Relaxed surfaces of W11Cu21Se2S42 (C2)

Miller indices refer to the conventional cell with roughly a = 17.1 Å, b = 10.6 Å, c = 19.5 Å, beta = 105.3°. A slab's termination, or an adsorbate's site, needn't be the most stable one. Unless it was free, the lattice is the bulk crystal's, which may come from another functional.

A (010) slab (42 Cu, 84 S, 4 Se and 22 W atoms), relaxed in r2SCAN with the first 44 atoms held:
152
Lattice="17.137 0 0 -5.1408 18.8844 0 0 0 22.6892" pbc="T T F"
S 1.789 0.781 9.983
S 10.251 0.932 9.963
S 13.755 2.482 10.009
S 5.126 2.667 9.999
S 8.628 4.195 9.994
S -0.055 4.389 10.011
S 3.478 5.919 10.016
S 11.958 6.095 10.006
S -1.668 7.654 10.016
S 6.812 7.811 10.012
S 10.321 9.351 10.015
S 1.676 9.534 10.015
S 5.185 11.074 10.012
S 13.665 11.23 10.016
S 0.038 12.79 10.006
S 8.518 12.966 10.016
S 12.051 14.496 10.011
S 3.368 14.689 9.994
S 6.871 16.218 9.999
S -1.759 16.402 10.009
S 1.745 17.952 9.963
S 10.207 18.103 9.983
S 4.383 0.042 12.717
Se 7.719 1.685 12.673
S 16.374 1.77 12.703
S 2.505 3.397 12.716
S 11.227 3.476 12.746
S 14.484 5.117 12.727
S 6.08 5.219 12.736
S 9.349 6.828 12.743
S 0.94 6.908 12.735
S 4.194 8.547 12.734
S 12.936 8.627 12.739
S -0.94 10.257 12.739
S 7.802 10.337 12.734
S 11.056 11.976 12.735
S 2.647 12.056 12.743
S 5.917 13.666 12.736
S -2.488 13.767 12.727
S 0.769 15.408 12.746
S 9.491 15.488 12.716
S -4.378 17.114 12.703
Se 4.277 17.199 12.673
S 7.613 18.842 12.717
S 12.945 0.038 7.419
Se 16.276 1.687 7.358
S 7.804 1.77 7.4
S 11.076 3.397 7.415
S 2.658 3.476 7.445
S 5.918 5.118 7.424
S 14.647 5.22 7.434
S 0.783 6.829 7.442
S 9.508 6.907 7.433
S 12.764 8.548 7.432
S 4.366 8.627 7.437
S -0.767 10.337 7.432
S 7.63 10.257 7.437
S 2.489 11.977 7.433
S 11.214 12.055 7.442
S -2.651 13.664 7.434
S 6.079 13.766 7.424
S 9.338 15.409 7.445
S 0.92 15.487 7.415
S 4.192 17.114 7.4
Se -4.28 17.198 7.358
S -0.949 18.846 7.419
Cu 8.568 0 8.682
W 14.589 0.84 8.719
Cu 3.45 1.714 8.734
Cu 12.014 1.716 8.698
W 9.44 2.573 8.688
Cu 6.869 3.439 8.703
Cu 15.395 3.453 8.716
W 4.295 4.293 8.717
Cu 1.714 5.145 8.733
Cu 10.297 5.146 8.711
W -0.857 6.022 8.723
Cu 5.142 6.87 8.724
Cu 13.712 6.885 8.725
W 11.137 7.724 8.719
Cu 0.009 8.588 8.729
Cu 8.567 8.58 8.725
W 5.998 9.442 8.722
Cu 3.43 10.304 8.725
Cu 11.987 10.296 8.729
W 0.859 11.16 8.719
Cu -1.715 11.999 8.725
Cu 6.855 12.015 8.724
W 12.853 12.863 8.723
Cu 1.699 13.738 8.711
Cu 10.282 13.739 8.733
W 7.702 14.591 8.717
Cu -3.399 15.432 8.716
Cu 5.127 15.445 8.703
W 2.556 16.311 8.688
Cu -0.018 17.168 8.698
Cu 8.546 17.17 8.734
W -2.593 18.045 8.719
Cu 0 0 13.979
W 6.02 0.84 14.029
Cu 3.445 1.717 13.996
Cu 12.019 1.714 14.031
W 0.869 2.574 13.996
Cu 15.436 3.439 14
Cu 6.826 3.454 14.019
W 12.862 4.294 14.024
Cu 1.73 5.145 14.009
Cu 10.282 5.145 14.031
W 7.711 6.022 14.031
Cu 5.143 6.884 14.022
Cu 13.711 6.869 14.021
W 2.568 7.725 14.027
Cu -0.002 8.58 14.023
Cu 8.577 8.588 14.027
W -2.57 9.442 14.03
Cu 3.419 10.296 14.027
Cu 11.998 10.304 14.023
W 9.428 11.16 14.027
Cu -1.714 12.015 14.021
Cu 6.853 12 14.022
W 4.285 12.862 14.031
Cu 1.715 13.74 14.031
Cu 10.266 13.739 14.009
W -0.866 14.591 14.024
Cu -3.44 15.446 14
Cu 5.17 15.43 14.019
W 11.127 16.311 13.996
Cu -0.023 17.17 14.031
Cu 8.552 17.168 13.996
W 5.976 18.044 14.029
S 10.363 0.781 15.288
S 1.68 0.932 15.269
S 5.186 2.484 15.31
S 13.694 2.667 15.302
S 0.058 4.197 15.296
S 8.512 4.388 15.313
S 12.045 5.92 15.317
S 3.39 6.094 15.309
S 6.899 7.656 15.318
S -1.757 7.809 15.315
S 1.751 9.352 15.317
S 10.245 9.532 15.317
S 13.753 11.075 15.315
S 5.097 11.229 15.318
S 8.607 12.79 15.309
S -0.049 12.964 15.317
S 3.484 14.496 15.313
S 11.939 14.687 15.296
S -1.698 16.217 15.302
S 6.811 16.4 15.31
S 10.316 17.952 15.269
S 1.633 18.104 15.288
